Relaxed point defects in Zn2GaO2N (Cmc21)

Each is one defect in a periodic cell, named by the atoms that it adds and removes. Nearby atoms may have rearranged, and its site needn't be the most stable one. Unless it was free, the lattice is the bulk crystal's, which may come from another functional.

One O vacancy (Ga12N12O23Zn24, charge +2), relaxed in r2SCAN:
71
Lattice="-9.6066 0 0 -4.8033 8.3852 0 0 0 -10.4587" pbc="T T T"
O -3.262 1.829 -9.856
O -6.344 1.852 -9.902
O -11.135 4.612 -9.86
O -8.062 4.623 -9.871
O -12.849 7.417 -9.9
O -6.344 7.423 -9.871
N -9.609 1.898 -9.784
N -4.791 4.725 -9.751
N -9.601 7.508 -9.77
Zn -6.103 2.033 -7.986
Ga -9.918 2.075 -7.982
Zn -12.807 7.124 -7.986
Zn -8.065 4.662 -7.867
Ga -4.803 4.752 -7.868
Zn -6.372 7.421 -7.865
Ga -9.597 7.511 -7.894
Zn -3.307 1.843 -7.846
Zn -11.165 4.636 -7.848
O -6.352 3.801 -7.25
O -3.268 3.763 -7.266
O -8.067 6.561 -7.258
O -1.596 0.961 -7.249
O -11.125 6.541 -7.249
N -4.871 0.867 -7.142
N -9.588 3.667 -7.137
N -4.792 6.522 -7.142
Ga -4.811 0.868 -5.247
Zn -1.572 0.936 -5.202
Ga -9.594 3.658 -5.24
Zn -3.247 3.744 -5.226
Zn -6.349 3.769 -5.205
Zn -11.128 6.519 -5.206
Zn -8.045 6.54 -5.227
Ga -4.791 6.473 -5.247
Zn -8.018 0.929 -4.82
O -3.27 1.828 -4.659
O -11.138 4.605 -4.653
O -8.066 4.618 -4.65
O -6.336 1.849 -4.627
N -4.787 4.722 -4.551
O -12.84 7.4 -4.626
O -6.336 7.415 -4.649
N -9.621 1.904 -4.537
N -9.594 7.509 -4.544
Ga -4.793 4.726 -2.664
Ga -9.591 7.514 -2.659
Ga -9.64 1.927 -2.624
Zn -6.335 1.872 -2.562
Zn -3.265 1.852 -2.631
Zn -11.17 4.627 -2.624
Zn -8.061 4.643 -2.625
Zn -12.843 7.397 -2.564
Zn -6.367 7.422 -2.624
O -8.07 0.966 -2.051
O -1.561 0.961 -2.041
O -6.343 3.783 -2.041
O -3.265 3.76 -2.029
O -11.129 6.545 -2.043
O -8.064 6.549 -2.033
N -4.799 0.873 -1.928
N -9.611 3.673 -1.928
N -4.813 6.468 -1.928
Ga -4.783 0.858 -0.055
Ga -9.588 3.682 -0.055
Ga -4.822 6.458 -0.054
Zn -8.04 0.947 -0.023
Zn -1.578 0.928 -0.044
Zn -6.344 3.798 -0.042
Zn -3.25 3.751 -0.013
Zn -11.113 6.521 -0.046
Zn -8.05 6.545 -0.021

One N vacancy (Ga12N11O24Zn24, charge +3), relaxed in r2SCAN:
71
Lattice="-9.6066 0 0 -4.8033 8.3852 0 0 0 -10.4587" pbc="T T T"
Zn -11.171 6.571 -10.444
Zn -8.039 6.572 -10.445
O -3.231 1.847 -9.864
O -6.379 1.851 -9.866
O -11.151 4.609 -9.87
O -8.061 4.609 -9.87
O -12.894 7.454 -9.856
O -6.317 7.456 -9.855
N -4.801 4.721 -9.756
N -9.605 7.509 -9.755
Ga -4.804 4.718 -7.868
Ga -9.609 7.51 -7.86
Zn -6.341 1.858 -7.82
Zn -3.275 1.855 -7.82
Zn -11.193 4.636 -7.822
Zn -8.028 4.634 -7.824
Zn -12.858 7.397 -7.818
Zn -6.364 7.397 -7.814
O -8.043 0.941 -7.274
O -1.57 0.939 -7.272
Ga -9.61 1.871 -7.281
O -6.348 3.759 -7.266
O -3.263 3.754 -7.265
O -11.146 6.543 -7.271
O -8.072 6.54 -7.271
N -4.809 0.871 -7.15
N -9.61 3.697 -7.178
N -4.807 6.462 -7.147
Ga -4.804 0.865 -5.264
Ga -4.803 6.448 -5.265
Ga -9.606 3.747 -5.241
Zn -6.333 3.759 -5.249
Zn -3.265 3.755 -5.245
Zn -11.145 6.564 -5.25
Zn -8.065 6.562 -5.246
Zn -7.976 0.911 -5.15
Zn -1.628 0.912 -5.149
O -11.156 4.642 -4.657
O -8.055 4.639 -4.658
O -6.33 1.847 -4.643
O -3.277 1.842 -4.639
N -9.604 1.921 -4.649
O -12.866 7.405 -4.643
O -6.349 7.406 -4.644
N -4.799 4.714 -4.532
N -9.605 7.512 -4.518
Ga -9.61 1.905 -2.73
Zn -11.211 4.654 -2.666
Zn -8.01 4.654 -2.668
Ga -4.804 4.727 -2.656
Zn -12.864 7.375 -2.654
Zn -6.36 7.379 -2.653
Zn -6.311 1.875 -2.65
Zn -3.31 1.872 -2.647
Ga -9.611 7.515 -2.633
O -8.077 0.972 -2.082
O -1.535 0.976 -2.078
N -9.61 3.654 -1.99
O -6.349 3.767 -2.032
O -3.261 3.762 -2.031
O -11.149 6.546 -1.996
O -8.07 6.544 -1.997
N -4.812 0.877 -1.886
N -4.809 6.472 -1.911
Zn -7.71 0.744 -0.219
Zn -1.893 0.747 -0.213
Ga -9.605 4.07 -0.219
Ga -4.805 0.881 -0.006
Zn -6.319 3.763 -0.037
Zn -3.282 3.761 -0.034
Ga -4.802 6.452 -0.037

One N vacancy (Ga12N11O24Zn24, charge +1), relaxed in r2SCAN:
71
Lattice="-9.6066 0 0 -4.8033 8.3852 0 0 0 -10.4587" pbc="T T T"
Zn -8.079 0.978 -10.441
Zn -1.529 0.978 -10.442
O -6.381 1.839 -9.878
O -3.231 1.836 -9.879
O -11.143 4.594 -9.874
O -8.078 4.595 -9.873
O -12.885 7.467 -9.875
O -6.327 7.468 -9.876
N -4.803 4.727 -9.758
N -9.606 7.508 -9.757
Ga -9.607 1.926 -7.959
Ga -4.805 4.727 -7.865
Ga -9.608 7.516 -7.868
Zn -6.342 1.859 -7.838
Zn -3.274 1.856 -7.842
Zn -11.181 4.65 -7.837
Zn -8.04 4.648 -7.842
Zn -12.861 7.418 -7.839
Zn -6.361 7.419 -7.841
O -8.081 0.981 -7.333
O -1.527 0.983 -7.335
O -6.345 3.767 -7.253
O -3.265 3.763 -7.254
O -11.151 6.558 -7.254
O -8.066 6.555 -7.256
N -9.611 3.66 -7.218
N -4.808 0.879 -7.147
N -4.808 6.475 -7.145
Zn -8.05 0.947 -5.264
Ga -4.802 0.865 -5.257
Zn -1.55 0.95 -5.266
Ga -9.605 3.64 -5.306
Ga -4.803 6.463 -5.257
Zn -6.349 3.749 -5.221
Zn -3.251 3.745 -5.22
Zn -11.152 6.539 -5.219
Zn -8.056 6.537 -5.22
O -11.128 4.608 -4.656
O -8.083 4.605 -4.655
O -6.354 1.823 -4.648
O -3.251 1.818 -4.645
N -9.603 1.902 -4.557
O -12.866 7.427 -4.642
O -6.347 7.431 -4.645
N -4.799 4.715 -4.536
N -9.603 7.505 -4.527
Ga -9.609 1.91 -2.674
Ga -4.805 4.725 -2.652
Zn -6.363 1.84 -2.619
Zn -3.254 1.835 -2.619
Zn -11.156 4.626 -2.623
Zn -8.067 4.624 -2.624
Zn -12.857 7.43 -2.616
Zn -6.364 7.432 -2.617
Ga -9.61 7.511 -2.641
O -8.087 0.973 -1.975
O -1.522 0.976 -1.974
O -6.349 3.761 -2.038
O -3.261 3.756 -2.039
O -11.15 6.543 -2.021
O -8.067 6.542 -2.025
N -4.809 0.878 -1.918
N -9.611 3.635 -1.899
N -4.808 6.473 -1.922
Ga -4.807 0.867 -0.034
Ga -9.609 3.654 -0.023
Zn -6.34 3.765 -0.024
Zn -3.27 3.759 -0.025
Zn -11.158 6.547 0
Zn -8.056 6.55 -0.008
Ga -4.805 6.468 -0.039

One N vacancy (Ga12N11O24Zn24, charge -1), loosely relaxed in r2SCAN:
71
Lattice="-9.6066 0 0 -4.8033 8.3852 0 0 0 -10.4587" pbc="T T T"
Zn -8.171 1.194 -10.443
Zn -1.365 1.035 -10.209
O -3.225 1.835 -9.872
O -6.341 1.858 -9.863
O -11.022 4.561 -9.941
O -7.988 4.69 -9.873
O -6.32 7.423 -9.87
O -12.866 7.554 -9.907
N -4.724 4.735 -9.779
N -9.61 7.515 -9.765
Ga -9.784 1.742 -7.964
Zn -11.146 4.582 -7.909
Zn -8.093 4.585 -7.861
Ga -4.795 4.719 -7.89
Zn -12.887 7.431 -7.872
Ga -9.632 7.503 -7.878
Zn -6.399 1.834 -7.844
Zn -3.299 1.82 -7.84
Zn -6.405 7.399 -7.84
O -8.117 0.955 -7.286
O -3.265 3.743 -7.276
O -6.34 3.759 -7.283
O -11.175 6.512 -7.306
O -8.115 6.507 -7.253
N -9.632 3.533 -7.235
N -4.857 0.861 -7.137
O -1.697 0.873 -7.1
N -4.824 6.463 -7.149
Zn -8.083 0.942 -5.259
Ga -9.622 3.601 -5.328
Zn -6.346 3.739 -5.259
Zn -11.172 6.53 -5.274
Ga -4.818 6.455 -5.259
Ga -4.825 0.864 -5.248
Zn -3.26 3.722 -5.247
Zn -8.067 6.534 -5.226
Zn -1.598 0.919 -5.146
O -11.149 4.605 -4.725
O -8.081 4.591 -4.727
O -12.875 7.411 -4.654
O -6.375 1.826 -4.647
O -3.305 1.825 -4.574
O -6.359 7.381 -4.573
N -9.631 1.887 -4.521
N -4.8 4.703 -4.545
N -9.631 7.494 -4.538
Zn -11.16 4.673 -2.683
Zn -8.022 4.676 -2.694
Ga -4.784 4.739 -2.658
Zn -6.362 1.864 -2.617
Ga -9.601 1.965 -2.636
Zn -12.858 7.472 -2.622
Ga -9.619 7.527 -2.649
Zn -3.221 1.839 -2.541
Zn -6.344 7.484 -2.538
O -8.068 0.991 -2.024
N -9.592 3.75 -2.017
O -6.33 3.789 -2.047
O -3.239 3.781 -2.048
O -11.16 6.575 -2.032
O -8.064 6.582 -2.042
N -4.812 0.89 -1.914
O -1.485 1.019 -1.856
N -4.783 6.481 -1.92
Ga -9.409 3.594 -0.126
Ga -4.798 0.877 -0.026
Zn -6.303 3.782 -0.014
Zn -3.177 3.757 -0.024
Zn -11.16 6.543 -0.007
Ga -4.766 6.495 -0.031
Zn -8.038 6.583 -0.008

One N vacancy (Ga12N11O24Zn24, charge +2, atomic moments summing to 0.6 μB), relaxed in r2SCAN:
71
Lattice="-9.6066 0 0 -4.8033 8.3852 0 0 0 -10.4587" pbc="T T T"
O -3.244 1.848 -9.87
O -6.368 1.853 -9.871
O -11.152 4.609 -9.863
O -8.066 4.608 -9.864
O -12.887 7.454 -9.866
O -6.325 7.455 -9.867
N -4.801 4.725 -9.756
N -9.605 7.513 -9.758
Ga -4.804 4.724 -7.866
Ga -9.608 7.517 -7.866
Zn -6.334 1.868 -7.831
Zn -3.281 1.865 -7.832
Zn -11.194 4.661 -7.826
Zn -8.027 4.659 -7.83
Zn -12.858 7.407 -7.831
Zn -6.363 7.406 -7.832
Ga -9.608 1.923 -7.706
O -8.066 0.971 -7.319
O -1.544 0.971 -7.322
O -6.348 3.769 -7.255
O -3.262 3.763 -7.254
O -11.148 6.562 -7.254
O -8.068 6.558 -7.256
N -9.611 3.7 -7.19
N -4.809 0.878 -7.149
N -4.807 6.471 -7.149
Ga -4.804 0.863 -5.261
Ga -9.607 3.671 -5.258
Ga -4.803 6.457 -5.264
Zn -8.031 0.935 -5.222
Zn -1.572 0.937 -5.226
Zn -3.256 3.75 -5.225
Zn -6.346 3.754 -5.227
Zn -11.148 6.546 -5.222
Zn -8.062 6.544 -5.223
O -6.348 1.83 -4.653
O -3.258 1.825 -4.651
O -6.348 7.422 -4.651
N -9.605 1.905 -4.574
O -11.139 4.619 -4.645
O -8.075 4.616 -4.646
O -12.866 7.419 -4.647
N -4.8 4.715 -4.536
N -9.604 7.508 -4.523
Ga -9.609 1.904 -2.685
Ga -4.804 4.726 -2.656
Zn -6.337 1.856 -2.643
Zn -3.278 1.851 -2.642
Zn -11.175 4.633 -2.628
Zn -8.046 4.63 -2.63
Zn -12.856 7.402 -2.638
Zn -6.364 7.401 -2.641
Ga -9.61 7.511 -2.64
O -8.076 0.967 -2.029
O -1.533 0.967 -2.026
O -6.348 3.763 -2.037
O -3.262 3.757 -2.037
O -11.148 6.542 -2.012
O -8.07 6.539 -2.016
N -4.809 0.878 -1.912
N -9.611 3.636 -1.916
N -4.807 6.473 -1.919
Zn -7.88 0.86 -0.098
Zn -1.728 0.86 -0.097
Ga -9.609 3.796 -0.067
Ga -4.807 0.872 -0.032
Zn -6.33 3.772 -0.033
Zn -3.274 3.767 -0.034
Ga -4.803 6.459 -0.041
Zn -11.155 6.552 0
Zn -8.059 6.553 -0.007

One Zn vacancy (Ga12N12O24Zn23, charge -2), relaxed in r2SCAN:
71
Lattice="-9.6066 0 0 -4.8033 8.3852 0 0 0 -10.4587" pbc="T T T"
Zn -6.371 3.702 -10.451
Zn -3.236 3.739 -10.433
Zn -11.187 6.604 -10.447
O -3.23 1.809 -9.899
O -8.066 4.638 -9.878
O -11.14 4.654 -9.899
O -6.348 7.399 -9.88
O -6.217 1.897 -9.815
N -4.817 4.695 -9.78
O -12.867 7.279 -9.812
N -9.585 7.51 -9.774
N -9.638 1.943 -9.741
Zn -6.384 1.812 -7.894
Zn -3.246 1.828 -7.892
Ga -9.595 1.931 -7.91
Zn -11.149 4.65 -7.891
Zn -8.058 4.624 -7.864
Ga -4.813 4.721 -7.9
Zn -6.344 7.44 -7.864
Zn -12.883 7.472 -7.891
Ga -9.611 7.523 -7.891
O -3.259 3.759 -7.277
O -11.145 6.566 -7.253
O -8.062 6.555 -7.269
O -8.074 0.972 -7.199
O -1.546 0.959 -7.243
O -6.347 3.765 -7.246
N -4.798 0.881 -7.149
N -9.614 3.689 -7.143
N -4.81 6.461 -7.144
Ga -4.808 0.877 -5.267
Ga -9.619 3.675 -5.267
Zn -3.247 3.752 -5.255
Ga -4.796 6.457 -5.263
Zn -8.068 0.967 -5.18
Zn -1.552 0.962 -5.24
Zn -6.349 3.742 -5.236
Zn -8.053 6.546 -5.249
Zn -11.166 6.565 -5.241
O -6.331 1.84 -4.644
O -3.268 1.839 -4.644
O -11.159 4.646 -4.644
O -8.065 4.631 -4.644
O -12.874 7.409 -4.642
O -6.345 7.419 -4.646
N -9.641 1.945 -4.536
N -4.796 4.708 -4.534
N -9.599 7.511 -4.538
Zn -6.381 1.818 -2.558
Zn -3.243 1.839 -2.608
Ga -9.584 1.921 -2.629
Zn -11.16 4.647 -2.605
Zn -8.057 4.624 -2.611
Ga -4.801 4.715 -2.641
Zn -6.345 7.431 -2.612
Zn -12.873 7.465 -2.56
Ga -9.61 7.523 -2.647
O -8.061 0.964 -2.247
O -1.542 0.958 -2.047
O -6.344 3.766 -2.041
O -3.258 3.757 -2.031
O -11.143 6.561 -2.039
O -8.063 6.553 -2.049
N -4.789 0.878 -1.924
N -9.615 3.682 -1.925
N -4.81 6.453 -1.92
Ga -4.828 0.888 -0.024
Zn -1.461 0.939 -0.004
Ga -9.596 3.618 -0.027
Zn -8.052 6.54 -0.012
Ga -4.769 6.462 -0.021

One Zn vacancy (Ga12N12O24Zn23, charge -1, atomic moments summing to 0.7 μB), relaxed in r2SCAN:
71
Lattice="-9.6066 0 0 -4.8033 8.3852 0 0 0 -10.4587" pbc="T T T"
Zn -3.249 3.74 -10.449
Zn -11.196 6.607 -10.44
O -3.221 1.809 -9.89
O -11.125 4.613 -9.89
O -8.051 4.628 -9.881
O -6.338 7.406 -9.882
O -6.252 1.899 -9.816
N -4.803 4.702 -9.773
O -12.871 7.318 -9.814
N -9.587 7.504 -9.771
N -9.784 2.008 -9.702
Zn -6.355 1.822 -7.883
Zn -3.262 1.834 -7.871
Zn -8.035 4.629 -7.856
Zn -11.156 4.658 -7.866
Ga -4.803 4.72 -7.893
Zn -12.867 7.444 -7.881
Zn -6.342 7.417 -7.858
Ga -9.604 7.516 -7.886
Ga -9.575 1.913 -7.811
O -1.539 0.959 -7.276
O -3.251 3.756 -7.274
O -8.057 6.55 -7.268
O -8.06 0.965 -7.227
N -9.605 3.688 -7.163
O -6.338 3.763 -7.246
O -11.137 6.56 -7.245
N -4.796 0.87 -7.142
N -4.802 6.46 -7.141
Ga -4.81 0.871 -5.259
Ga -9.615 3.682 -5.271
Ga -4.79 6.457 -5.259
Zn -8.051 0.955 -5.176
Zn -1.566 0.951 -5.249
Zn -6.341 3.738 -5.23
Zn -3.247 3.749 -5.247
Zn -8.054 6.548 -5.243
Zn -11.164 6.565 -5.226
O -8.064 4.627 -4.657
O -6.344 7.421 -4.653
O -6.334 1.835 -4.64
O -3.266 1.833 -4.647
N -9.639 1.936 -4.576
O -11.152 4.64 -4.649
O -12.871 7.412 -4.634
N -4.793 4.708 -4.535
N -9.598 7.508 -4.529
Ga -9.589 1.917 -2.676
Zn -6.391 1.818 -2.553
Zn -3.26 1.838 -2.617
Zn -8.041 4.629 -2.631
Zn -11.165 4.653 -2.615
Ga -4.794 4.718 -2.645
Zn -6.342 7.422 -2.625
Ga -9.613 7.52 -2.638
Zn -12.867 7.473 -2.55
O -8.079 0.975 -2.206
O -1.54 0.963 -2.056
N -9.607 3.674 -1.952
O -6.338 3.768 -2.045
O -3.252 3.754 -2.03
O -11.143 6.556 -2.023
O -8.06 6.551 -2.047
N -4.798 0.878 -1.914
N -4.807 6.456 -1.918
Zn -1.546 0.9 -0.053
Ga -9.572 3.709 -0.081
Ga -4.85 0.885 -0.019
Zn -6.338 3.71 -0.011
Zn -8.048 6.548 -0.021
Ga -4.76 6.461 -0.025

One Ga vacancy (Ga11N12O24Zn24, charge -3), relaxed in r2SCAN:
71
Lattice="-9.6066 0 0 -4.8033 8.3852 0 0 0 -10.4587" pbc="T T T"
Zn -3.236 3.735 -10.456
Zn -8.081 0.969 -10.37
Zn -1.516 0.97 -10.381
Ga -9.608 3.617 -10.446
Zn -11.151 6.542 -10.446
Zn -8.055 6.536 -10.445
O -6.32 1.831 -9.894
O -3.281 1.829 -9.895
O -11.162 4.639 -9.894
O -8.049 4.632 -9.893
O -12.864 7.392 -9.89
O -6.348 7.395 -9.894
N -9.602 1.907 -9.841
N -4.801 4.705 -9.792
N -9.602 7.508 -9.766
Ga -4.807 4.719 -7.9
Ga -9.605 7.507 -7.863
Zn -6.411 1.818 -7.84
Zn -3.199 1.82 -7.841
Zn -11.126 4.572 -7.843
Zn -8.103 4.553 -7.848
Zn -12.895 7.491 -7.831
Zn -6.331 7.486 -7.832
O -6.327 3.76 -7.28
O -3.287 3.761 -7.281
O -8.056 6.542 -7.289
O -11.161 6.552 -7.29
O -7.884 0.852 -7.17
N -4.804 0.888 -7.179
O -1.725 0.853 -7.173
N -4.807 6.445 -7.161
N -9.619 3.764 -7.096
Ga -4.799 0.878 -5.302
Zn -8.116 0.999 -5.304
Zn -1.477 1.004 -5.311
Ga -9.607 3.668 -5.294
Zn -6.364 3.745 -5.264
Zn -3.239 3.744 -5.264
Zn -11.159 6.537 -5.288
Zn -8.047 6.535 -5.288
Ga -4.803 6.46 -5.276
O -6.326 1.844 -4.634
O -3.277 1.843 -4.634
O -11.186 4.643 -4.608
O -8.03 4.639 -4.607
N -4.802 4.704 -4.553
O -12.876 7.405 -4.632
O -6.335 7.41 -4.634
N -9.603 7.507 -4.558
N -9.601 1.95 -4.457
Ga -4.806 4.72 -2.67
Ga -9.606 7.518 -2.671
Zn -6.365 1.83 -2.633
Zn -3.25 1.831 -2.634
Ga -9.608 1.946 -2.565
Zn -11.163 4.648 -2.62
Zn -8.063 4.644 -2.62
Zn -12.871 7.452 -2.632
Zn -6.35 7.453 -2.631
O -8.044 0.958 -2.036
O -1.567 0.961 -2.038
O -6.338 3.76 -2.035
O -3.274 3.759 -2.034
O -11.151 6.578 -2.028
O -8.063 6.572 -2.029
N -4.807 0.874 -1.929
N -9.614 3.727 -1.906
N -4.807 6.461 -1.93
Ga -4.8 0.863 -0.037
Zn -6.364 3.736 -0.001
Ga -4.803 6.462 -0.038

One Ga vacancy (Ga11N12O24Zn24, charge -2, atomic moments summing to 0.7 μB), loosely relaxed in r2SCAN:
71
Lattice="-9.6066 0 0 -4.8033 8.3852 0 0 0 -10.4587" pbc="T T T"
Zn -8.047 6.569 -10.457
Zn -8.091 0.988 -10.332
Zn -1.509 0.989 -10.332
O -6.324 1.84 -9.895
O -3.281 1.839 -9.893
O -11.16 4.656 -9.91
O -8.053 4.653 -9.91
O -12.873 7.411 -9.884
O -6.339 7.411 -9.889
N -9.602 1.979 -9.812
N -4.8 4.708 -9.79
N -9.604 7.515 -9.758
Zn -11.193 4.592 -7.893
Zn -8.027 4.587 -7.893
Ga -4.805 4.716 -7.901
Ga -9.606 7.509 -7.856
Zn -6.392 1.808 -7.845
Zn -3.221 1.811 -7.845
Zn -12.891 7.481 -7.826
Zn -6.331 7.473 -7.831
O -6.327 3.751 -7.278
O -3.28 3.752 -7.279
O -11.145 6.513 -7.281
O -8.072 6.509 -7.28
O -7.866 0.844 -7.163
O -1.748 0.839 -7.172
N -4.805 0.876 -7.154
N -4.805 6.438 -7.154
N -9.611 3.897 -7.097
Ga -4.798 0.867 -5.277
Zn -8.087 0.952 -5.293
Zn -1.507 0.951 -5.307
Ga -9.606 3.605 -5.253
Zn -6.351 3.719 -5.259
Zn -3.245 3.72 -5.259
Ga -4.801 6.444 -5.269
Zn -11.165 6.537 -5.274
Zn -8.038 6.535 -5.272
O -11.158 4.613 -4.651
O -8.052 4.608 -4.652
O -6.33 1.828 -4.618
O -3.27 1.828 -4.619
N -4.799 4.689 -4.555
O -12.873 7.382 -4.62
O -6.335 7.385 -4.621
N -9.602 7.49 -4.554
N -9.605 1.895 -4.486
Ga -4.807 4.725 -2.672
Ga -9.611 7.523 -2.669
Zn -6.374 1.833 -2.616
Zn -3.245 1.831 -2.619
Ga -9.612 1.936 -2.588
Zn -11.169 4.661 -2.636
Zn -8.059 4.66 -2.638
Zn -12.875 7.466 -2.618
Zn -6.351 7.467 -2.616
O -8.061 0.97 -2.007
O -1.554 0.973 -2.003
N -9.613 3.726 -1.951
O -6.347 3.771 -2.048
O -3.268 3.767 -2.048
O -11.155 6.579 -2.034
O -8.065 6.576 -2.035
N -4.809 0.875 -1.925
N -4.808 6.464 -1.931
Ga -4.802 0.871 -0.034
Ga -9.607 3.662 -0.042
Zn -6.361 3.743 -0.023
Zn -3.24 3.741 -0.022
Ga -4.801 6.464 -0.041
Zn -11.162 6.569 0.001

One interstitial O atom (Ga12N12O25Zn24, charge -2), relaxed in r2SCAN:
73
Lattice="-9.6066 0 0 -4.8033 8.3852 0 0 0 -10.4587" pbc="T T T"
Zn -1.49 1.064 -10.403
Zn -6.254 3.758 -10.438
Ga -4.745 6.457 -10.449
Zn -3.082 3.661 -10.251
O -10.984 4.778 -9.994
O -6.263 1.842 -9.883
O -7.967 4.661 -9.893
O -12.811 7.424 -9.871
O -6.285 7.453 -9.859
N -9.412 1.914 -9.835
N -9.55 7.547 -9.782
N -4.694 4.702 -9.719
O -2.009 2.688 -8.745
Ga -9.829 2.011 -7.961
Zn -6.387 1.845 -7.855
Zn -11.228 4.529 -7.879
Zn -8.062 4.646 -7.874
Ga -9.61 7.537 -7.899
Ga -4.788 4.746 -7.823
Zn -12.872 7.475 -7.845
Zn -6.354 7.463 -7.835
Zn -3.237 1.898 -7.616
O -8.102 1.005 -7.318
O -6.352 3.779 -7.279
O -11.154 6.562 -7.31
O -8.066 6.571 -7.291
N -4.802 0.903 -7.151
N -9.567 3.72 -7.122
N -4.814 6.501 -7.14
O -1.468 0.849 -7.038
O -3.365 3.912 -6.962
Zn -8.09 0.965 -5.335
Ga -9.583 3.678 -5.262
Zn -6.339 3.77 -5.269
Zn -11.171 6.506 -5.3
Zn -8.024 6.542 -5.273
Ga -4.812 6.467 -5.259
Ga -4.789 0.872 -5.247
Zn -1.536 0.963 -5.083
Zn -3.261 3.759 -5.021
O -6.361 1.843 -4.727
O -12.865 7.427 -4.666
O -3.279 1.811 -4.558
O -11.112 4.637 -4.597
O -8.037 4.643 -4.634
O -6.349 7.398 -4.591
N -9.607 7.469 -4.624
N -9.557 1.946 -4.512
N -4.856 4.751 -4.476
Zn -6.407 1.873 -2.715
Ga -9.632 7.466 -2.745
Ga -9.573 1.929 -2.634
Zn -11.14 4.612 -2.559
Zn -8.023 4.652 -2.624
Ga -4.79 4.736 -2.599
Zn -12.863 7.422 -2.642
Zn -6.339 7.433 -2.573
Zn -3.277 1.824 -2.379
N -4.96 0.8 -2.074
O -8.044 0.941 -2.064
O -1.47 0.945 -2.085
O -3.248 3.811 -2.069
O -11.158 6.545 -2.076
O -6.33 3.757 -2.005
O -8.074 6.57 -2.042
N -9.551 3.677 -1.931
N -4.792 6.477 -1.874
Ga -4.84 0.828 -0.181
O -3.274 1.756 -0.223
Zn -11.097 6.61 -0.055
Zn -7.939 0.933 -0.045
Ga -9.53 3.681 -0.039
Zn -7.997 6.584 -0.003

One interstitial O atom (Ga12N12O25Zn24, charge -1, atomic moments summing to 0.9 μB), loosely relaxed in r2SCAN:
73
Lattice="-9.6066 0 0 -4.8033 8.3852 0 0 0 -10.4587" pbc="T T T"
Ga -4.747 6.467 -10.455
Zn -8.002 6.57 -10.454
Zn -6.273 3.767 -10.44
Zn -3.119 3.755 -10.364
O -10.998 4.782 -9.971
O -6.261 1.85 -9.874
O -7.985 4.652 -9.878
O -12.813 7.435 -9.869
O -6.291 7.45 -9.861
N -9.443 1.915 -9.821
N -9.542 7.553 -9.765
N -4.717 4.715 -9.724
O -2.143 2.683 -8.829
Ga -9.756 1.945 -7.944
Zn -11.245 4.55 -7.912
Zn -8.086 4.626 -7.863
Ga -9.613 7.521 -7.883
Zn -6.383 1.845 -7.846
Ga -4.799 4.74 -7.83
Zn -6.366 7.443 -7.833
Zn -12.866 7.457 -7.843
Zn -3.264 1.875 -7.583
O -8.094 0.991 -7.298
O -6.364 3.775 -7.272
O -11.152 6.541 -7.297
O -8.075 6.549 -7.28
N -9.63 3.683 -7.156
N -4.823 0.883 -7.126
O -1.495 0.871 -7.085
N -4.815 6.495 -7.143
O -3.343 3.89 -6.998
Zn -8.071 0.957 -5.3
Ga -9.608 3.671 -5.273
Zn -6.346 3.77 -5.256
Zn -11.161 6.516 -5.28
Zn -8.032 6.539 -5.264
Ga -4.804 6.465 -5.262
Ga -4.793 0.872 -5.222
Zn -1.531 0.95 -5.109
Zn -3.255 3.762 -5.043
O -6.354 1.846 -4.699
O -8.06 4.631 -4.653
O -12.861 7.423 -4.66
O -3.269 1.816 -4.554
O -11.119 4.638 -4.602
O -6.347 7.396 -4.612
N -9.603 7.478 -4.589
N -9.563 1.941 -4.53
N -4.846 4.745 -4.485
Ga -9.559 1.939 -2.652
Zn -6.376 1.883 -2.691
Ga -9.605 7.48 -2.71
Zn -11.127 4.634 -2.574
Zn -8.026 4.65 -2.629
Ga -4.79 4.745 -2.607
Zn -12.851 7.433 -2.637
Zn -6.33 7.423 -2.599
Zn -3.24 1.838 -2.419
O -1.459 0.943 -2.094
O -8.026 0.958 -2.06
O -11.141 6.564 -2.062
N -4.901 0.832 -2.026
O -6.327 3.766 -2.006
O -3.239 3.819 -2.05
O -8.057 6.567 -2.033
N -9.557 3.679 -1.926
N -4.781 6.485 -1.881
O -3.225 1.781 -0.177
Ga -4.823 0.843 -0.133
Zn -7.946 0.948 -0.039
Zn -1.44 0.997 -0.014
Ga -9.539 3.685 -0.038
Zn -11.094 6.625 -0.047
